Relaxed structures: I-42m Cu2HgGeS4(110) on R-3m RbErS2(10-11)

3 cells of Cu2HgGeS4(110) on 4 of RbErS2(10-11), with [1-10] along [01-1-1]; the film is strained by +2.4% and −1.1% in the plane and −0.1% along its normal. The learned potential PET-MAD placed the film on the substrate, for up to three pairs of terminations. DFT then relaxed up to 6 Å on each side of the interface, with the rest of the substrate held and the rest of the film rigid, and the same atoms of each slab alone.

The interface (36 Cu, 24 Er, 18 Ge, 18 Hg, 24 Rb and 120 S atoms), relaxed in r2SCAN+rVV10:
240
Lattice="-1.9996 7.6954 0 -13.9975 -7.6954 0 0 0 60.48" pbc="T T F"
Rb -12.023 -2.886 7.76
Rb -6.024 4.809 7.76
S -13.968 -0.581 8.749
S -5.969 -0.581 8.749
S -10.027 -0.642 8.791
S -2.029 -0.642 8.791
Er -14.01 -6.993 9.865
Er -8.011 0.702 9.865
Er -11.987 0.76 9.906
Er -3.989 0.76 9.906
S -12.015 -5.141 10.578
S -9.982 2.494 10.641
S -1.983 2.494 10.641
S -6.016 2.554 10.578
Rb -14.045 -2.698 11.309
Rb -9.95 -2.716 11.335
Rb -6.046 -2.698 11.309
Rb -3.951 4.979 11.335
S -12.008 -0.206 12.362
S -7.987 -0.203 12.352
S -4.01 -0.206 12.362
S -1.988 7.492 12.352
Er -11.999 -6.172 13.199
Er -9.995 1.503 13.209
Er -6 1.523 13.199
Er -1.996 1.503 13.209
S -13.998 -4.569 14.156
S -9.998 -4.569 14.156
S -7.999 3.127 14.156
S -3.999 3.127 14.156
Rb -11.998 -2.078 14.946
Rb -7.999 -2.078 14.946
Rb -3.999 -2.078 14.946
Rb -2 5.617 14.946
S -13.998 0.412 15.736
S -9.998 0.412 15.736
S -5.999 0.412 15.736
S -2 0.412 15.736
Er -13.998 -5.666 16.658
Er -11.998 2.029 16.658
Er -7.999 2.029 16.658
Er -3.999 2.029 16.658
S -11.998 -4.049 17.58
S -7.999 -4.049 17.58
S -5.999 3.646 17.58
S -2 3.646 17.58
Rb -13.998 -1.559 18.37
Rb -9.998 -1.559 18.37
Rb -5.999 -1.559 18.37
Rb -3.999 6.136 18.37
S -13.998 -6.764 19.16
S -11.998 0.931 19.16
S -7.999 0.931 19.16
S -3.999 0.931 19.16
Er -11.998 -5.147 20.082
Er -9.998 2.549 20.082
Er -5.999 2.549 20.082
Er -2 2.549 20.082
S -13.998 -3.529 21.005
S -9.998 -3.529 21.005
S -7.999 4.166 21.005
S -3.999 4.166 21.005
Rb -11.998 -1.039 21.795
Rb -7.999 -1.039 21.795
Rb -3.999 -1.039 21.795
Rb -2 6.656 21.795
S -11.998 -6.245 22.584
S -9.998 1.451 22.584
S -5.999 1.451 22.584
S -2 1.451 22.584
Er -13.992 -4.619 23.548
Er -9.988 -4.643 23.472
Er -7.992 3.024 23.469
Er -4.023 3.056 23.484
S -11.984 -3.02 24.401
S -7.93 -3.029 24.444
S -6.043 4.661 24.37
S -2.024 4.765 24.411
Rb -2.03 -0.368 25.102
Rb -9.898 -0.569 25.191
Rb -14.084 -0.447 25.41
S -7.99 1.886 25.892
S -11.946 1.866 25.97
S -14.113 -5.582 26.131
S -3.917 2.087 26.202
Rb -5.893 -0.689 26.288
Er -8.048 -4.204 26.783
Er -6.032 3.53 26.751
Er -11.838 -4.066 26.885
Er -2.017 3.933 26.903
S -4.642 5.59 27.454
S -9.832 -2.573 27.651
S -13.83 -2.561 27.9
Rb -11.787 -0.248 28.655
S -8.018 3.931 28.668
Rb -2.561 0.778 29.089
Cu -7.695 1.831 29.075
S -7.122 -0.238 29.376
S -11.422 -5.367 29.507
Cu -13.069 -3.845 29.523
S -2.931 4.088 29.645
Cu -4.914 5.228 29.635
S -14.781 -0.834 31.082
S -10.093 1.319 31.075
Hg -6.83 3.63 31.059
Ge -9.988 -5.061 31.194
S -8.854 -3.128 31.194
Ge -5.88 -0.087 31.172
S -4.046 -1.517 31.282
S -4.902 1.912 31.267
Ge -1.807 4.832 31.346
S -13.974 -4.146 31.514
Hg -10.186 -1.116 31.617
Hg -14.186 -6.669 31.783
S -11.163 -5.612 33.035
S -7.189 -0.448 32.999
Cu -13.863 -0.15 33.115
Cu -8.858 1.183 33.104
S -3.227 4.704 33.067
Cu -7.793 -2.699 33.176
Cu -2.821 -1.325 33.195
Cu -3.84 2.473 33.178
Cu -12.63 -3.876 33.326
S -12.107 -1.679 33.348
S -8.14 3.405 33.335
S -2.183 0.87 33.374
Hg -9.79 -5.207 35.133
S -13.914 -4.418 35.138
S -9.013 -2.742 35.14
S -3.916 -1.853 35.138
Ge -10.806 -1.364 35.139
S -15.012 -0.177 35.14
Hg -5.79 -0.077 35.133
S -9.915 0.712 35.138
Ge -0.808 1.202 35.139
S -5.014 2.388 35.14
Ge -6.807 3.767 35.139
Hg -1.791 5.053 35.133
S -12.181 -1.715 36.884
S -2.183 0.85 36.884
S -8.182 3.415 36.884
Cu -12.792 -3.93 37.078
Cu -7.792 -2.644 37.081
Cu -2.794 -1.365 37.078
Cu -13.791 -0.079 37.081
Cu -8.793 1.2 37.078
Cu -3.792 2.486 37.081
S -11.177 -5.561 37.271
S -7.177 -0.43 37.271
S -3.178 4.7 37.271
Ge -9.806 -5.211 39.02
S -14.013 -4.025 39.021
S -8.915 -3.136 39.019
S -4.014 -1.459 39.021
Hg -10.79 -1.359 39.014
S -14.914 -0.571 39.019
Ge -5.807 -0.081 39.02
S -10.013 1.106 39.021
Hg -0.791 1.206 39.014
S -4.916 1.995 39.019
Hg -6.79 3.771 39.014
Ge -1.808 5.049 39.02
S -11.181 -5.563 40.765
S -7.182 -0.432 40.765
S -3.183 4.698 40.765
Cu -12.791 -3.927 40.962
Cu -7.793 -2.648 40.959
Cu -2.793 -1.362 40.962
Cu -13.792 -0.083 40.959
Cu -8.792 1.204 40.962
Cu -3.794 2.483 40.959
S -12.176 -1.713 41.152
S -2.178 0.852 41.152
S -8.177 3.417 41.152
Hg -9.79 -5.207 42.894
S -13.914 -4.418 42.899
S -9.013 -2.742 42.901
S -3.916 -1.853 42.899
Ge -10.806 -1.364 42.9
S -15.012 -0.177 42.901
Hg -5.79 -0.077 42.894
S -9.915 0.712 42.899
Ge -0.808 1.202 42.9
S -5.014 2.388 42.901
Ge -6.807 3.767 42.9
Hg -1.791 5.053 42.894
S -12.181 -1.715 44.646
S -2.183 0.85 44.646
S -8.182 3.415 44.646
Cu -12.792 -3.93 44.84
Cu -7.792 -2.644 44.842
Cu -2.794 -1.365 44.84
Cu -13.791 -0.079 44.842
Cu -8.793 1.2 44.84
Cu -3.792 2.486 44.842
S -11.177 -5.561 45.032
S -7.177 -0.43 45.032
S -3.178 4.7 45.032
Ge -9.806 -5.211 46.781
S -14.013 -4.025 46.782
S -8.915 -3.136 46.78
S -4.014 -1.459 46.782
Hg -10.79 -1.359 46.775
S -14.914 -0.571 46.78
Ge -5.807 -0.081 46.781
S -10.013 1.106 46.782
Hg -0.791 1.206 46.775
S -4.916 1.995 46.78
Hg -6.79 3.771 46.775
Ge -1.808 5.049 46.781
S -11.181 -5.536 48.535
S -7.182 -0.406 48.535
S -3.183 4.724 48.535
Cu -7.723 -2.619 48.664
Cu -13.722 -0.054 48.664
Cu -3.724 2.511 48.664
Cu -12.848 -3.927 48.773
Cu -2.85 -1.362 48.773
Cu -8.849 1.203 48.773
S -12.151 -1.703 48.933
S -2.153 0.862 48.933
S -8.151 3.427 48.933
Hg -5.372 -0.206 50.333
Hg -11.371 2.359 50.333
Hg -1.373 4.925 50.333
S -9.132 -2.792 50.5
S -15.131 -0.227 50.5
S -5.133 2.338 50.5
S -13.747 -4.516 50.792
S -3.748 -1.951 50.792
Ge -10.892 -1.333 50.801
S -9.747 0.614 50.792
Ge -0.894 1.232 50.801
Ge -6.892 3.797 50.801
Cu -7.615 -3.288 51.887
Cu -13.614 -0.723 51.887
Cu -3.616 1.842 51.887
S -11.904 -1.666 52.68
S -1.906 0.899 52.68
S -7.905 3.464 52.68

The strained slab of I-42m Cu2HgGeS4(110) alone (36 Cu, 18 Ge, 18 Hg and 72 S atoms), relaxed in r2SCAN+rVV10:
144
Lattice="-1.9996 7.6954 0 -13.9975 -7.6954 0 0 0 38.4" pbc="T T F"
S -10.886 -5.481 7.483
S -6.888 -0.353 7.482
S -2.887 4.78 7.482
Cu -12.601 -4.543 8.286
Cu -8.602 0.587 8.285
Cu -4.601 5.721 8.285
Ge -9.886 -5.152 9.363
S -8.731 -3.208 9.379
S -14.729 -0.644 9.379
Ge -5.886 -0.022 9.362
S -4.732 1.923 9.379
Ge -1.886 5.107 9.362
S -14.127 -4.046 9.655
S -4.127 -1.478 9.654
S -10.126 1.087 9.655
Hg -10.352 -1.458 9.818
Hg -0.355 1.102 9.819
Hg -6.353 3.672 9.818
S -11.133 -5.526 11.231
S -7.134 -0.395 11.23
S -3.135 4.735 11.23
Cu -7.82 -2.621 11.393
Cu -13.818 -0.056 11.393
Cu -3.82 2.51 11.393
Cu -12.722 -3.885 11.471
Cu -2.724 -1.32 11.471
Cu -8.723 1.245 11.472
S -12.155 -1.671 11.622
S -2.157 0.894 11.623
S -8.156 3.459 11.622
Hg -9.765 -5.183 13.375
S -13.889 -4.394 13.38
S -8.989 -2.718 13.382
S -3.891 -1.829 13.38
Ge -10.781 -1.339 13.381
S -14.987 -0.153 13.382
Hg -5.766 -0.053 13.375
S -9.89 0.736 13.38
Ge -0.783 1.226 13.381
S -4.989 2.412 13.382
Ge -6.782 3.791 13.381
Hg -1.766 5.078 13.375
S -12.156 -1.691 15.127
S -2.158 0.874 15.127
S -8.157 3.439 15.127
Cu -12.768 -3.906 15.32
Cu -7.767 -2.62 15.323
Cu -2.769 -1.341 15.32
Cu -13.766 -0.055 15.323
Cu -8.768 1.224 15.32
Cu -3.768 2.51 15.323
S -11.152 -5.536 15.513
S -7.152 -0.406 15.513
S -3.153 4.724 15.513
Ge -9.781 -5.187 17.262
S -13.988 -4 17.263
S -8.89 -3.111 17.261
S -3.989 -1.435 17.263
Hg -10.765 -1.335 17.256
S -14.889 -0.546 17.261
Ge -5.782 -0.057 17.262
S -9.988 1.13 17.263
Hg -0.766 1.23 17.256
S -4.891 2.019 17.261
Hg -6.765 3.795 17.256
Ge -1.783 5.074 17.262
S -11.156 -5.539 19.007
S -7.157 -0.408 19.007
S -3.158 4.722 19.007
Cu -12.766 -3.903 19.204
Cu -7.768 -2.624 19.201
Cu -2.768 -1.337 19.204
Cu -13.767 -0.058 19.201
Cu -8.767 1.228 19.204
Cu -3.769 2.507 19.201
S -12.151 -1.689 19.394
S -2.153 0.876 19.394
S -8.152 3.441 19.394
Hg -9.765 -5.183 21.136
S -13.889 -4.394 21.141
S -8.989 -2.718 21.143
S -3.891 -1.829 21.141
Ge -10.781 -1.339 21.142
S -14.987 -0.153 21.143
Hg -5.766 -0.053 21.136
S -9.89 0.736 21.141
Ge -0.783 1.226 21.142
S -4.989 2.412 21.143
Ge -6.782 3.791 21.142
Hg -1.766 5.078 21.136
S -12.156 -1.691 22.888
S -2.158 0.874 22.888
S -8.157 3.439 22.888
Cu -12.768 -3.906 23.082
Cu -7.767 -2.62 23.084
Cu -2.769 -1.341 23.082
Cu -13.766 -0.055 23.084
Cu -8.768 1.224 23.082
Cu -3.768 2.51 23.084
S -11.152 -5.536 23.275
S -7.152 -0.406 23.275
S -3.153 4.724 23.275
Ge -9.781 -5.187 25.023
S -13.988 -4 25.024
S -8.89 -3.111 25.022
S -3.989 -1.435 25.024
Hg -10.765 -1.335 25.017
S -14.889 -0.546 25.022
Ge -5.782 -0.057 25.023
S -9.988 1.13 25.024
Hg -0.766 1.23 25.017
S -4.891 2.019 25.022
Hg -6.765 3.795 25.017
Ge -1.783 5.074 25.023
S -11.156 -5.512 26.777
S -7.157 -0.382 26.777
S -3.158 4.748 26.777
Cu -7.698 -2.595 26.906
Cu -13.697 -0.03 26.906
Cu -3.699 2.535 26.906
Cu -12.823 -3.903 27.015
Cu -2.825 -1.338 27.015
Cu -8.824 1.227 27.015
S -12.126 -1.679 27.175
S -2.128 0.886 27.175
S -8.127 3.451 27.175
Hg -5.348 -0.181 28.575
Hg -11.347 2.384 28.575
Hg -1.348 4.949 28.575
S -9.107 -2.768 28.742
S -15.106 -0.203 28.742
S -5.108 2.362 28.742
S -13.722 -4.492 29.035
S -3.724 -1.926 29.035
Ge -10.867 -1.309 29.043
S -9.722 0.639 29.035
Ge -0.869 1.256 29.043
Ge -6.868 3.821 29.043
Cu -7.59 -3.264 30.129
Cu -13.589 -0.699 30.129
Cu -3.591 1.866 30.129
S -11.879 -1.642 30.922
S -1.881 0.923 30.922
S -7.88 3.488 30.922
